Relaxed structures from a DFT study of interstitial B at the coincidence interface of RuAl(110) with N-terminated TiN(111)

They can include metastable forms and reference structures, such as a clean host or a free molecule. Learned potentials proposed many of the starting structures, and made any amorphous part.

A periodic cell (Al78BN84Ru78Ti63), relaxed in r2SCAN with the first 68 atoms held:
304
Lattice="-2.9827 8.4365 0 -17.8964 -4.2182 0 0.0428 -0.6317 20.9972" pbc="T T T"
Ti -6.276 -0.769 17.341
Ti -1.321 0.802 17.264
Ti -15.205 1.019 17.34
Ti -4.257 1.421 17.283
Ti -18.213 1.636 17.342
Ti -11.225 5.445 17.327
Ti -3.301 6.458 17.33
Ti -16.229 -4.036 17.393
Ti -11.24 -2.417 17.398
Ti -17.233 -1.185 17.447
Ti -9.238 -0.168 17.371
Ti -12.188 0.432 17.402
Ti -7.21 2.055 17.411
Ti -16.2 3.789 17.416
Ti -5.223 4.242 17.444
Ti -8.235 4.855 17.353
Ti -6.272 7.06 17.384
Ti -14.247 -1.791 17.511
Ti -10.185 2.658 17.452
Ti -13.209 3.204 17.458
Ti -2.273 3.633 17.485
N -17.883 -4.485 18.329
N -19.894 1.172 18.316
N -3.921 3.05 18.325
N -17.866 3.3 18.32
N -6.909 3.782 18.322
N -18.877 -1.853 18.401
N -2.942 0.342 18.428
N -14.887 2.618 18.404
N -9.933 4.431 18.433
N -4.916 5.973 18.383
N -15.898 -2.361 18.492
N -10.828 -0.698 18.526
N -16.986 0.495 18.493
N -5.899 0.877 18.505
N -8.864 1.602 18.53
N -11.845 2.06 18.506
N -12.892 4.904 18.521
N -12.853 -2.908 18.565
N -7.933 -1.406 18.616
N -13.88 -0.031 18.613
N -7.905 6.545 18.618
Ru -12.301 -0.96 19.931
Ru -15.267 -0.964 19.99
Ru -9.402 -0.799 20.03
Ru -6.415 -0.804 19.986
Al -1.974 1.276 20.005
Ru -18.279 -0.886 20.083
Ru -3.489 -0.833 20.1
Al -13.861 1.266 20.127
Ru -9.4 3.31 20.069
Ru -12.399 3.364 20.076
Al -10.833 5.459 20.068
Al -16.813 -3.007 20.161
Al -10.811 -3.02 20.215
Al -19.839 1.221 20.199
Al -16.813 1.253 20.227
Al -10.934 1.277 20.153
Al -7.927 1.266 20.227
Al -4.974 1.277 20.187
Ru -18.278 3.332 20.22
Ru -3.528 3.348 20.229
Ru -15.349 3.351 20.187
Ru -6.46 3.392 20.171
Al -7.901 5.463 20.235
Al -4.966 5.511 20.235
Ru -3.383 7.598 20.181
Al -13.825 -3.034 20.267
Ru -18.417 -2.356 1.157
Ru -15.414 -2.359 1.21
Ru -12.382 -2.334 1.222
Al -16.878 -0.253 1.238
Al -13.91 -0.258 1.237
Ru -15.366 1.834 1.176
Ru -12.413 1.834 1.153
Ru -9.448 1.835 1.205
Ru -18.375 1.866 1.201
Ru -6.462 1.865 1.216
Ru -3.463 1.894 1.174
Al -13.864 3.972 1.239
Al -10.92 3.966 1.201
Ru -12.384 6.113 1.179
Ru -9.462 6.097 1.152
Ru -6.482 6.095 1.244
Ru -3.483 6.082 1.207
Al -10.93 -0.244 1.258
Al -7.913 -0.239 1.272
Al -4.971 -0.23 1.268
Al -2.033 -0.239 1.253
Al -19.906 3.97 1.3
Al -16.865 3.972 1.31
Al -7.98 3.973 1.272
Al -4.995 3.987 1.342
Al -1.94 3.985 1.258
Al -16.927 -2.354 3.303
Al -13.902 -2.357 3.32
Al -10.893 -2.356 3.32
Ru -18.392 -0.241 3.337
Ru -15.407 -0.246 3.323
Ru -12.415 -0.247 3.332
Ru -9.424 -0.246 3.35
Ru -6.451 -0.241 3.35
Al -19.882 1.874 3.332
Al -16.889 1.867 3.314
Al -13.902 1.859 3.309
Al -10.934 1.858 3.32
Al -7.938 1.865 3.337
Al -4.953 1.873 3.335
Al -2.009 1.87 3.305
Ru -15.378 3.971 3.338
Ru -12.405 3.965 3.311
Ru -9.452 3.969 3.326
Al -10.917 6.081 3.319
Al -7.975 6.081 3.328
Al -4.97 6.083 3.34
Ru -3.501 8.2 3.344
Ru -3.487 -0.238 3.351
Ru -18.388 3.978 3.354
Ru -6.472 3.972 3.372
Ru -3.466 3.977 3.362
Ru -15.412 -2.355 5.39
Ru -12.396 -2.361 5.409
Ru -9.423 -2.361 5.429
Ru -18.437 -2.346 5.404
Al -16.917 -0.24 5.438
Al -13.911 -0.249 5.436
Al -10.918 -0.244 5.438
Ru -18.389 1.875 5.444
Ru -15.41 1.866 5.427
Ru -12.429 1.864 5.418
Ru -9.421 1.869 5.418
Al -19.899 3.98 5.437
Al -16.873 3.978 5.449
Ru -9.444 6.082 5.444
Ru -6.469 6.087 5.437
Ru -3.482 6.091 5.448
Al -7.922 -0.241 5.467
Al -4.976 -0.24 5.47
Al -2.016 -0.243 5.457
Ru -6.443 1.871 5.466
Ru -3.49 1.876 5.472
Al -13.897 3.968 5.453
Al -10.941 3.966 5.453
Al -7.955 3.977 5.455
Al -4.959 3.983 5.467
Al -1.997 3.99 5.468
Al -16.979 -2.336 7.381
Al -13.884 -2.343 7.424
Al -10.9 1.854 7.444
Al -10.878 -2.358 7.502
Ru -15.433 -0.235 7.537
Al -19.884 1.889 7.542
Al -16.912 1.882 7.538
Al -13.955 1.859 7.508
Al -7.914 1.866 7.522
Al -2.025 1.874 7.54
Ru -18.389 3.987 7.547
Al -10.927 6.069 7.526
Al -7.978 6.08 7.52
Al -4.964 6.088 7.529
Ru -9.417 -0.254 7.55
Ru -6.432 -0.257 7.642
Ru -3.509 -0.269 7.609
Ru -0.531 -0.257 7.559
Ru -18.423 -0.196 7.596
Ru -12.4 -0.249 7.561
Al -4.971 1.875 7.589
Ru -12.438 3.944 7.602
Ru -15.386 3.97 7.597
Ru -9.432 3.975 7.575
Ru -6.442 4.005 7.587
Ru -3.479 4.01 7.632
Ru -15.496 -2.341 9.419
Ru -12.487 -2.401 9.543
Al -13.916 -0.14 9.511
Al -19.925 4.016 9.52
Ru -18.362 -2.342 9.586
Al -10.886 -0.308 9.576
Al -7.954 -0.261 9.556
Al -16.927 -0.235 9.562
Al -2.052 -0.201 9.568
Ru -9.391 1.817 9.623
Ru -12.322 1.862 9.563
Al -10.876 3.936 9.598
Al -7.918 3.941 9.566
Al -4.911 3.929 9.638
Al -16.953 3.989 9.621
Al -1.978 3.95 9.647
Ru -9.409 -2.405 9.681
Al -5.015 -0.251 9.723
Ru -15.462 1.865 9.722
Ru -6.443 1.898 9.724
Ru -3.438 1.85 9.711
Ru -18.474 1.964 9.797
Al -13.894 3.939 9.762
Ru -9.431 6.009 9.804
Ru -6.441 6.007 9.762
Ru -3.548 6.17 9.862
B -14.155 -1.842 11.05
N -17.867 -4.541 11.245
N -7.944 -1.336 11.172
N -1.951 5.229 11.175
N -7.909 6.616 11.178
N -2.933 0.304 11.267
N -16.693 0.461 11.327
N -3.987 3.146 11.285
N -17.833 3.37 11.328
N -6.975 3.606 11.262
N -9.952 4.33 11.284
N -5.013 5.907 11.266
N -15.613 -2.284 11.444
N -18.811 -1.645 11.386
N -10.93 -0.743 11.447
N -5.903 0.776 11.358
N -14.894 2.873 11.39
N -12.925 4.878 11.367
N -13.019 -2.837 11.48
N -13.871 -0.381 11.451
N -8.925 1.429 11.47
N -11.944 2.143 11.474
Ti -13.611 1.537 12.204
Ti -17.462 -2.788 12.327
Ti -2.608 1.999 12.327
Ti -16.53 2.179 12.339
Ti -5.648 2.55 12.34
Ti -19.484 2.764 12.282
Ti -9.552 -1.847 12.414
Ti -7.6 0.357 12.438
Ti -10.601 0.992 12.358
Ti -8.629 3.162 12.38
Ti -3.642 4.77 12.384
Ti -6.596 5.376 12.422
Ti -9.565 5.976 12.449
Ti -4.579 7.631 12.389
Ti -4.608 -0.238 12.464
Ti -18.52 -0.035 12.454
Ti -11.602 3.788 12.508
Ti -14.531 4.421 12.517
Ti -12.426 -1.223 12.613
Ti -15.592 -0.605 12.614
Ti -14.535 -3.514 12.667
N -1.287 0.847 13.618
N -4.274 1.443 13.648
N -18.193 1.652 13.637
N -2.29 3.656 13.639
N -5.272 4.23 13.632
N -8.248 4.838 13.647
N -3.283 6.451 13.603
N -6.266 7.04 13.636
N -16.226 -4.019 13.683
N -17.202 -1.197 13.699
N -6.271 -0.793 13.68
N -9.237 -0.182 13.72
N -12.221 0.443 13.747
N -15.181 1.053 13.701
N -7.255 2.025 13.677
N -10.239 2.633 13.707
N -13.229 3.23 13.708
N -11.225 5.465 13.685
N -11.202 -2.383 13.769
N -14.2 -1.807 13.821
N -16.184 3.818 13.758
Ti -17.848 -4.538 14.804
Ti -18.852 -1.709 14.848
Ti -2.967 0.264 14.841
Ti -7.894 -1.323 14.907
Ti -16.876 0.489 14.914
Ti -5.938 0.881 14.885
Ti -19.868 1.111 14.857
Ti -8.906 1.505 14.928
Ti -11.904 2.093 14.93
Ti -14.878 2.7 14.901
Ti -3.938 3.106 14.855
Ti -17.86 3.259 14.914
Ti -6.925 3.709 14.865
Ti -9.898 4.328 14.902
Ti -12.876 4.954 14.946
Ti -4.982 5.93 14.864
Ti -7.933 6.53 14.884
Ti -12.883 -2.909 15.023
Ti -15.879 -2.305 14.974
Ti -10.838 -0.714 14.956
Ti -13.864 -0.144 14.978
N -1.641 -0.851 16.041
N -2.627 1.977 16.046
N -17.543 -2.854 16.07
N -4.608 -0.257 16.099
N -18.544 -0.062 16.105
N -7.587 0.373 16.143
N -16.531 2.158 16.121
N -5.601 2.58 16.078
N -19.537 2.786 16.061
N -8.58 3.187 16.115
N -11.557 3.768 16.135
N -3.62 4.778 16.053
N -6.59 5.396 16.078
N -9.562 6.002 16.11
N -14.532 -3.443 16.151
N -9.553 -1.833 16.161
N -12.547 -1.246 16.209
N -15.548 -0.673 16.184
N -10.56 0.987 16.161
N -13.544 1.554 16.152
N -14.517 4.355 16.163

A periodic cell (Al78BN84Ru78Ti63), relaxed in r2SCAN with the first 68 atoms held:
304
Lattice="-2.9827 8.4365 0 -17.8964 -4.2182 0 0.0428 -0.6317 20.9972" pbc="T T T"
Ti -6.276 -0.769 17.341
Ti -1.321 0.802 17.264
Ti -15.205 1.019 17.34
Ti -4.257 1.421 17.283
Ti -18.213 1.636 17.342
Ti -11.225 5.445 17.327
Ti -3.301 6.458 17.33
Ti -16.229 -4.036 17.393
Ti -11.24 -2.417 17.398
Ti -17.233 -1.185 17.447
Ti -9.238 -0.168 17.371
Ti -12.188 0.432 17.402
Ti -7.21 2.055 17.411
Ti -16.2 3.789 17.416
Ti -5.223 4.242 17.444
Ti -8.235 4.855 17.353
Ti -6.272 7.06 17.384
Ti -14.247 -1.791 17.511
Ti -10.185 2.658 17.452
Ti -13.209 3.204 17.458
Ti -2.273 3.633 17.485
N -17.883 -4.485 18.329
N -19.894 1.172 18.316
N -3.921 3.05 18.325
N -17.866 3.3 18.32
N -6.909 3.782 18.322
N -18.877 -1.853 18.401
N -2.942 0.342 18.428
N -14.887 2.618 18.404
N -9.933 4.431 18.433
N -4.916 5.973 18.383
N -15.898 -2.361 18.492
N -10.828 -0.698 18.526
N -16.986 0.495 18.493
N -5.899 0.877 18.505
N -8.864 1.602 18.53
N -11.845 2.06 18.506
N -12.892 4.904 18.521
N -12.853 -2.908 18.565
N -7.933 -1.406 18.616
N -13.88 -0.031 18.613
N -7.905 6.545 18.618
Ru -12.301 -0.96 19.931
Ru -15.267 -0.964 19.99
Ru -9.402 -0.799 20.03
Ru -6.415 -0.804 19.986
Al -1.974 1.276 20.005
Ru -18.279 -0.886 20.083
Ru -3.489 -0.833 20.1
Al -13.861 1.266 20.127
Ru -9.4 3.31 20.069
Ru -12.399 3.364 20.076
Al -10.833 5.459 20.068
Al -16.813 -3.007 20.161
Al -10.811 -3.02 20.215
Al -19.839 1.221 20.199
Al -16.813 1.253 20.227
Al -10.934 1.277 20.153
Al -7.927 1.266 20.227
Al -4.974 1.277 20.187
Ru -18.278 3.332 20.22
Ru -3.528 3.348 20.229
Ru -15.349 3.351 20.187
Ru -6.46 3.392 20.171
Al -7.901 5.463 20.235
Al -4.966 5.511 20.235
Ru -3.383 7.598 20.181
Al -13.825 -3.034 20.267
Ru -9.457 6.091 1.149
Ru -18.413 -2.363 1.162
Ru -15.413 -2.367 1.212
Ru -12.382 -2.341 1.221
Al -16.876 -0.26 1.24
Al -13.909 -0.265 1.239
Ru -15.364 1.827 1.177
Ru -12.411 1.827 1.153
Ru -9.444 1.828 1.204
Ru -18.371 1.858 1.203
Ru -6.456 1.859 1.216
Ru -3.454 1.888 1.179
Al -13.863 3.965 1.239
Al -10.916 3.959 1.2
Ru -12.381 6.106 1.177
Ru -6.474 6.087 1.242
Ru -3.478 6.075 1.21
Al -10.928 -0.251 1.256
Al -7.908 -0.245 1.271
Al -4.961 -0.235 1.268
Al -2.026 -0.245 1.256
Al -19.901 3.962 1.302
Al -16.864 3.965 1.312
Al -7.973 3.966 1.271
Al -4.985 3.979 1.344
Al -1.933 3.978 1.262
Al -16.925 -2.37 3.31
Al -13.903 -2.371 3.321
Al -10.894 -2.372 3.312
Ru -18.378 -0.257 3.347
Ru -15.405 -0.262 3.33
Ru -12.412 -0.261 3.331
Ru -9.42 -0.26 3.347
Ru -6.437 -0.253 3.343
Al -13.9 1.845 3.309
Al -10.928 1.844 3.319
Al -7.929 1.85 3.335
Al -19.87 1.857 3.335
Al -16.881 1.853 3.32
Al -4.938 1.859 3.336
Al -1.984 1.856 3.328
Ru -12.398 3.949 3.308
Ru -15.375 3.956 3.337
Ru -9.441 3.955 3.321
Al -10.905 6.068 3.306
Al -7.955 6.068 3.316
Al -4.958 6.068 3.341
Ru -3.47 -0.249 3.353
Ru -18.383 3.963 3.359
Ru -6.459 3.957 3.372
Ru -3.451 3.96 3.368
Ru -3.489 8.183 3.352
Ru -18.398 -2.373 5.449
Ru -15.418 -2.378 5.4
Ru -12.395 -2.381 5.401
Ru -9.412 -2.382 5.398
Al -13.91 -0.272 5.44
Al -10.919 -0.265 5.441
Ru -15.397 1.842 5.435
Ru -12.424 1.839 5.416
Ru -9.412 1.844 5.415
Al -13.888 3.946 5.447
Al -10.926 3.941 5.442
Al -16.867 3.951 5.448
Ru -9.413 6.061 5.418
Ru -6.45 6.065 5.437
Al -16.9 -0.264 5.469
Al -7.902 -0.263 5.45
Al -4.954 -0.259 5.468
Al -1.996 -0.263 5.462
Ru -18.377 1.844 5.451
Ru -6.425 1.851 5.461
Ru -3.468 1.853 5.479
Al -19.883 3.952 5.451
Al -7.94 3.95 5.451
Al -4.94 3.959 5.471
Al -1.975 3.957 5.48
Ru -3.464 6.062 5.451
Al -13.923 -2.375 7.402
Al -10.898 1.818 7.449
Al -10.871 6.05 7.443
Al -16.905 -2.38 7.488
Al -10.873 -2.384 7.452
Ru -9.39 -0.286 7.524
Al -19.86 1.846 7.549
Al -16.898 1.843 7.543
Al -13.94 1.831 7.525
Al -7.898 1.84 7.512
Al -7.965 6.053 7.516
Al -4.946 6.056 7.532
Ru -15.404 -0.262 7.579
Ru -12.416 -0.287 7.574
Ru -6.409 -0.276 7.63
Ru -3.488 -0.298 7.615
Ru -0.51 -0.296 7.568
Ru -18.408 -0.244 7.626
Al -4.952 1.85 7.587
Al -2.003 1.839 7.56
Ru -18.366 3.943 7.559
Ru -12.416 3.918 7.583
Ru -9.415 3.941 7.564
Ru -15.37 3.953 7.592
Ru -6.425 3.981 7.585
Ru -3.457 3.978 7.642
Ru -9.307 -2.451 9.529
Ru -12.487 -2.442 9.533
Al -10.871 -0.31 9.523
Al -19.888 3.987 9.518
Ru -18.364 -2.417 9.619
Ru -15.418 -2.377 9.578
Al -16.904 -0.312 9.562
Al -7.921 -0.288 9.553
Al -13.911 -0.237 9.602
Al -2.038 -0.238 9.586
Ru -12.321 1.833 9.578
Ru -9.367 1.769 9.619
Al -16.933 3.944 9.611
Al -10.83 3.86 9.601
Al -7.908 3.912 9.553
Al -4.896 3.904 9.634
Al -5 -0.281 9.722
Ru -3.433 1.817 9.721
Ru -15.465 1.859 9.721
Ru -6.43 1.87 9.717
Al -13.895 3.889 9.742
Al -1.959 3.896 9.69
Ru -18.456 1.914 9.817
Ru -9.434 5.982 9.8
Ru -6.428 5.978 9.764
Ru -3.532 6.131 9.854
B -10.893 -2.201 10.839
N -7.908 -1.321 11.207
N -0.015 -0.292 11.208
N -1.974 5.242 11.181
N -7.906 6.618 11.172
N -2.948 0.299 11.275
N -16.76 0.509 11.273
N -3.998 3.142 11.286
N -17.858 3.358 11.3
N -6.981 3.606 11.259
N -9.971 4.346 11.301
N -5.007 5.912 11.265
N -18.862 -1.609 11.373
N -5.9 0.78 11.365
N -14.879 2.87 11.403
N -13.053 5.028 11.351
N -12.87 -2.929 11.487
N -15.886 -2.29 11.464
N -10.904 -0.851 11.465
N -13.843 -0.173 11.491
N -8.951 1.417 11.488
N -11.943 2.204 11.474
Ti -10.64 0.972 12.332
Ti -13.594 1.605 12.304
Ti -2.64 2.004 12.338
Ti -16.534 2.181 12.338
Ti -5.658 2.555 12.346
Ti -19.511 2.79 12.285
Ti -14.558 -3.394 12.389
Ti -17.554 -2.788 12.38
Ti -7.581 0.374 12.439
Ti -8.637 3.153 12.372
Ti -3.657 4.776 12.393
Ti -6.602 5.375 12.423
Ti -9.543 5.981 12.449
Ti -4.606 7.63 12.401
Ti -15.552 -0.627 12.457
Ti -4.612 -0.233 12.465
Ti -18.554 -0.025 12.457
Ti -11.579 3.801 12.535
Ti -9.423 -1.816 12.572
Ti -12.64 -1.234 12.568
Ti -14.61 4.388 12.621
N -1.315 0.854 13.637
N -18.201 1.671 13.624
N -2.3 3.664 13.645
N -5.279 4.235 13.635
N -8.245 4.836 13.648
N -3.29 6.462 13.603
N -6.274 7.039 13.64
N -16.23 -4.006 13.66
N -17.206 -1.163 13.687
N -6.265 -0.787 13.69
N -9.24 -0.168 13.74
N -12.225 0.437 13.742
N -15.215 1.056 13.697
N -4.283 1.447 13.657
N -7.26 2.036 13.678
N -10.259 2.631 13.69
N -13.221 3.235 13.748
N -16.224 3.843 13.742
N -11.205 5.463 13.72
N -11.223 -2.374 13.794
N -14.233 -1.8 13.754
Ti -17.866 -4.535 14.815
Ti -2.965 0.267 14.84
Ti -15.879 -2.29 14.926
Ti -18.88 -1.705 14.866
Ti -7.886 -1.318 14.932
Ti -16.88 0.504 14.897
Ti -5.941 0.891 14.892
Ti -19.871 1.128 14.855
Ti -8.917 1.494 14.922
Ti -11.916 2.097 14.933
Ti -14.869 2.694 14.943
Ti -3.94 3.116 14.856
Ti -17.86 3.303 14.86
Ti -6.929 3.709 14.867
Ti -9.906 4.344 14.898
Ti -4.977 5.933 14.865
Ti -7.926 6.534 14.891
Ti -12.896 -2.898 15.01
Ti -10.872 -0.725 14.961
Ti -13.886 -0.12 14.95
Ti -12.887 4.943 14.978
N -1.641 -0.849 16.045
N -14.546 -3.43 16.134
N -17.541 -2.845 16.059
N -4.613 -0.255 16.102
N -18.541 -0.054 16.098
N -7.588 0.381 16.149
N -2.631 1.982 16.053
N -16.55 2.166 16.11
N -5.603 2.584 16.082
N -19.534 2.798 16.05
N -8.581 3.187 16.113
N -11.557 3.763 16.142
N -3.62 4.781 16.057
N -6.592 5.399 16.079
N -9.553 5.999 16.119
N -9.563 -1.827 16.165
N -12.562 -1.242 16.201
N -15.558 -0.67 16.171
N -10.566 0.986 16.161
N -13.549 1.551 16.156
N -14.535 4.361 16.168

A periodic cell (Al78BN84Ru78Ti63), relaxed in r2SCAN with the first 68 atoms held:
304
Lattice="-2.9827 8.4365 0 -17.8964 -4.2182 0 0.0428 -0.6317 20.9972" pbc="T T T"
Ti -6.276 -0.769 17.341
Ti -1.321 0.802 17.264
Ti -15.205 1.019 17.34
Ti -4.257 1.421 17.283
Ti -18.213 1.636 17.342
Ti -11.225 5.445 17.327
Ti -3.301 6.458 17.33
Ti -16.229 -4.036 17.393
Ti -11.24 -2.417 17.398
Ti -17.233 -1.185 17.447
Ti -9.238 -0.168 17.371
Ti -12.188 0.432 17.402
Ti -7.21 2.055 17.411
Ti -16.2 3.789 17.416
Ti -5.223 4.242 17.444
Ti -8.235 4.855 17.353
Ti -6.272 7.06 17.384
Ti -14.247 -1.791 17.511
Ti -10.185 2.658 17.452
Ti -13.209 3.204 17.458
Ti -2.273 3.633 17.485
N -17.883 -4.485 18.329
N -19.894 1.172 18.316
N -3.921 3.05 18.325
N -17.866 3.3 18.32
N -6.909 3.782 18.322
N -18.877 -1.853 18.401
N -2.942 0.342 18.428
N -14.887 2.618 18.404
N -9.933 4.431 18.433
N -4.916 5.973 18.383
N -15.898 -2.361 18.492
N -10.828 -0.698 18.526
N -16.986 0.495 18.493
N -5.899 0.877 18.505
N -8.864 1.602 18.53
N -11.845 2.06 18.506
N -12.892 4.904 18.521
N -12.853 -2.908 18.565
N -7.933 -1.406 18.616
N -13.88 -0.031 18.613
N -7.905 6.545 18.618
Ru -12.301 -0.96 19.931
Ru -15.267 -0.964 19.99
Ru -9.402 -0.799 20.03
Ru -6.415 -0.804 19.986
Al -1.974 1.276 20.005
Ru -18.279 -0.886 20.083
Ru -3.489 -0.833 20.1
Al -13.861 1.266 20.127
Ru -9.4 3.31 20.069
Ru -12.399 3.364 20.076
Al -10.833 5.459 20.068
Al -16.813 -3.007 20.161
Al -10.811 -3.02 20.215
Al -19.839 1.221 20.199
Al -16.813 1.253 20.227
Al -10.934 1.277 20.153
Al -7.927 1.266 20.227
Al -4.974 1.277 20.187
Ru -18.278 3.332 20.22
Ru -3.528 3.348 20.229
Ru -15.349 3.351 20.187
Ru -6.46 3.392 20.171
Al -7.901 5.463 20.235
Al -4.966 5.511 20.235
Ru -3.383 7.598 20.181
Al -13.825 -3.034 20.267
Ru -9.456 6.098 1.147
Ru -18.414 -2.357 1.164
Ru -15.419 -2.359 1.208
Ru -12.385 -2.332 1.218
Al -16.879 -0.253 1.241
Al -13.914 -0.256 1.236
Ru -15.367 1.835 1.177
Ru -12.413 1.836 1.153
Ru -9.447 1.836 1.204
Ru -18.374 1.864 1.204
Ru -6.457 1.866 1.215
Ru -3.456 1.894 1.179
Al -13.865 3.974 1.237
Al -10.917 3.967 1.198
Ru -12.382 6.116 1.173
Ru -6.477 6.094 1.244
Ru -3.48 6.08 1.21
Al -10.931 -0.241 1.257
Al -7.908 -0.237 1.268
Al -4.963 -0.229 1.268
Al -2.027 -0.24 1.256
Al -19.907 3.969 1.3
Al -16.867 3.972 1.309
Al -7.974 3.973 1.27
Al -4.988 3.986 1.344
Al -1.935 3.984 1.263
Al -16.922 -2.356 3.318
Al -13.928 -2.356 3.301
Al -10.895 -2.351 3.304
Ru -18.383 -0.246 3.348
Ru -15.412 -0.243 3.329
Ru -12.425 -0.243 3.325
Ru -9.416 -0.241 3.34
Ru -6.44 -0.239 3.344
Al -19.876 1.868 3.337
Al -16.885 1.868 3.326
Al -13.905 1.864 3.313
Al -10.939 1.86 3.323
Al -7.929 1.865 3.333
Al -4.942 1.872 3.334
Al -1.99 1.867 3.326
Ru -15.382 3.973 3.332
Ru -12.401 3.969 3.301
Ru -9.443 3.967 3.319
Al -10.896 6.082 3.291
Al -7.965 6.08 3.327
Al -4.962 6.081 3.343
Ru -3.476 -0.239 3.354
Ru -18.394 3.973 3.352
Ru -6.463 3.971 3.372
Ru -3.456 3.972 3.367
Ru -3.493 8.196 3.353
Ru -18.406 -2.353 5.445
Ru -15.412 -2.351 5.415
Ru -12.44 -2.35 5.363
Ru -9.389 -2.349 5.371
Al -13.927 -0.232 5.442
Al -10.928 -0.206 5.406
Ru -12.442 1.884 5.43
Ru -9.408 1.874 5.409
Al -16.894 3.977 5.431
Al -13.895 3.992 5.424
Al -10.93 3.967 5.436
Ru -9.435 6.082 5.438
Ru -6.456 6.084 5.439
Al -16.901 -0.24 5.469
Al -7.905 -0.232 5.457
Al -4.965 -0.245 5.471
Al -2.003 -0.244 5.462
Ru -18.386 1.862 5.453
Ru -15.406 1.882 5.452
Ru -6.427 1.87 5.46
Ru -3.478 1.869 5.477
Al -19.884 3.975 5.452
Al -7.945 3.977 5.453
Al -4.947 3.978 5.47
Al -1.985 3.975 5.478
Ru -3.471 6.083 5.455
Al -10.894 -2.142 7.257
Al -10.888 1.857 7.415
Al -16.916 -2.359 7.478
Al -13.897 -2.348 7.46
Ru -9.386 -0.231 7.544
Al -7.891 1.875 7.513
Al -10.918 6.071 7.512
Al -7.976 6.07 7.521
Al -4.954 6.077 7.536
Ru -6.423 -0.265 7.641
Ru -3.501 -0.283 7.614
Ru -0.519 -0.271 7.566
Ru -18.422 -0.228 7.618
Ru -15.413 -0.246 7.587
Ru -12.434 -0.232 7.571
Al -19.872 1.872 7.551
Al -16.923 1.851 7.553
Al -13.948 1.852 7.558
Al -4.962 1.865 7.589
Al -2.02 1.856 7.554
Ru -18.363 3.972 7.564
Ru -15.378 3.972 7.585
Ru -12.467 3.978 7.607
Ru -9.436 3.971 7.568
Ru -6.434 4.002 7.587
Ru -3.471 3.996 7.641
B -13.973 4.894 8.72
Ru -12.221 1.771 9.524
Al -19.911 4.009 9.522
Ru -12.446 -2.454 9.592
Ru -18.386 -2.378 9.609
Ru -15.45 -2.356 9.569
Al -10.866 -0.375 9.562
Al -16.927 -0.289 9.571
Al -7.935 -0.294 9.563
Al -13.911 -0.234 9.61
Al -2.051 -0.223 9.58
Ru -9.365 1.78 9.615
Al -10.826 3.88 9.609
Al -7.916 3.919 9.56
Al -4.909 3.917 9.641
Al -16.95 3.963 9.625
Ru -9.434 -2.485 9.661
Al -5.011 -0.27 9.726
Ru -15.519 1.845 9.718
Ru -3.443 1.83 9.721
Ru -6.433 1.883 9.721
Al -1.983 3.923 9.674
Ru -18.488 1.936 9.803
Ru -9.445 5.991 9.814
Ru -6.445 5.99 9.766
Ru -3.547 6.154 9.862
Al -13.612 3.552 10.246
N -7.943 -1.345 11.191
N -0.006 -0.32 11.227
N -1.967 5.234 11.182
N -7.915 6.613 11.178
N -2.95 0.298 11.274
N -16.74 0.49 11.301
N -3.997 3.142 11.29
N -17.836 3.332 11.311
N -6.976 3.605 11.262
N -9.949 4.329 11.312
N -5.017 5.905 11.268
N -18.851 -1.63 11.388
N -10.909 -0.766 11.439
N -5.915 0.772 11.363
N -12.876 4.851 11.445
N -12.839 -2.981 11.476
N -15.872 -2.319 11.471
N -13.839 -0.179 11.493
N -8.935 1.43 11.474
N -11.972 2.184 11.477
N -14.849 2.785 11.462
Ti -10.63 0.974 12.329
Ti -2.633 1.999 12.337
Ti -5.656 2.546 12.343
Ti -19.492 2.778 12.291
Ti -14.531 -3.418 12.39
Ti -17.54 -2.806 12.384
Ti -9.565 -1.855 12.425
Ti -18.535 -0.032 12.449
Ti -7.613 0.349 12.444
Ti -13.551 1.52 12.44
Ti -16.501 2.16 12.372
Ti -8.624 3.151 12.38
Ti -3.649 4.772 12.392
Ti -6.601 5.373 12.428
Ti -4.603 7.623 12.396
Ti -12.535 -1.267 12.456
Ti -15.529 -0.66 12.457
Ti -4.622 -0.239 12.467
Ti -9.566 5.974 12.458
Ti -11.563 3.779 12.566
Ti -14.556 4.414 12.634
N -1.314 0.843 13.638
N -18.196 1.657 13.634
N -2.294 3.658 13.646
N -5.277 4.23 13.636
N -3.288 6.454 13.605
N -6.275 7.036 13.641
N -16.22 -4.016 13.665
N -14.209 -1.813 13.748
N -17.198 -1.18 13.69
N -6.275 -0.794 13.687
N -9.246 -0.185 13.719
N -12.219 0.424 13.747
N -15.207 1.032 13.72
N -4.285 1.442 13.655
N -7.259 2.023 13.68
N -10.231 2.619 13.723
N -16.209 3.832 13.747
N -8.248 4.836 13.653
N -11.221 5.47 13.712
N -11.22 -2.375 13.768
N -13.205 3.224 13.786
Ti -17.867 -4.546 14.817
Ti -2.968 0.263 14.84
Ti -15.886 -2.311 14.933
Ti -18.879 -1.711 14.867
Ti -7.897 -1.323 14.914
Ti -10.87 -0.722 14.926
Ti -16.866 0.489 14.901
Ti -5.945 0.881 14.89
Ti -19.864 1.117 14.859
Ti -8.912 1.499 14.925
Ti -3.942 3.109 14.857
Ti -17.856 3.294 14.864
Ti -6.925 3.71 14.87
Ti -9.885 4.331 14.92
Ti -4.978 5.928 14.866
Ti -7.935 6.532 14.891
Ti -12.901 -2.902 14.993
Ti -13.882 -0.142 14.953
Ti -11.895 2.1 14.96
Ti -14.859 2.693 14.96
Ti -12.871 4.939 14.975
N -1.642 -0.852 16.046
N -14.54 -3.435 16.132
N -17.538 -2.851 16.061
N -4.614 -0.257 16.103
N -18.54 -0.06 16.1
N -7.589 0.372 16.147
N -2.631 1.979 16.052
N -16.547 2.161 16.113
N -5.604 2.581 16.081
N -19.531 2.792 16.052
N -8.577 3.183 16.119
N -3.62 4.778 16.056
N -6.591 5.396 16.08
N -9.561 6.004 16.116
N -9.566 -1.823 16.16
N -12.556 -1.25 16.198
N -15.55 -0.68 16.172
N -10.559 0.975 16.164
N -13.544 1.54 16.159
N -11.551 3.763 16.15
N -14.531 4.363 16.168
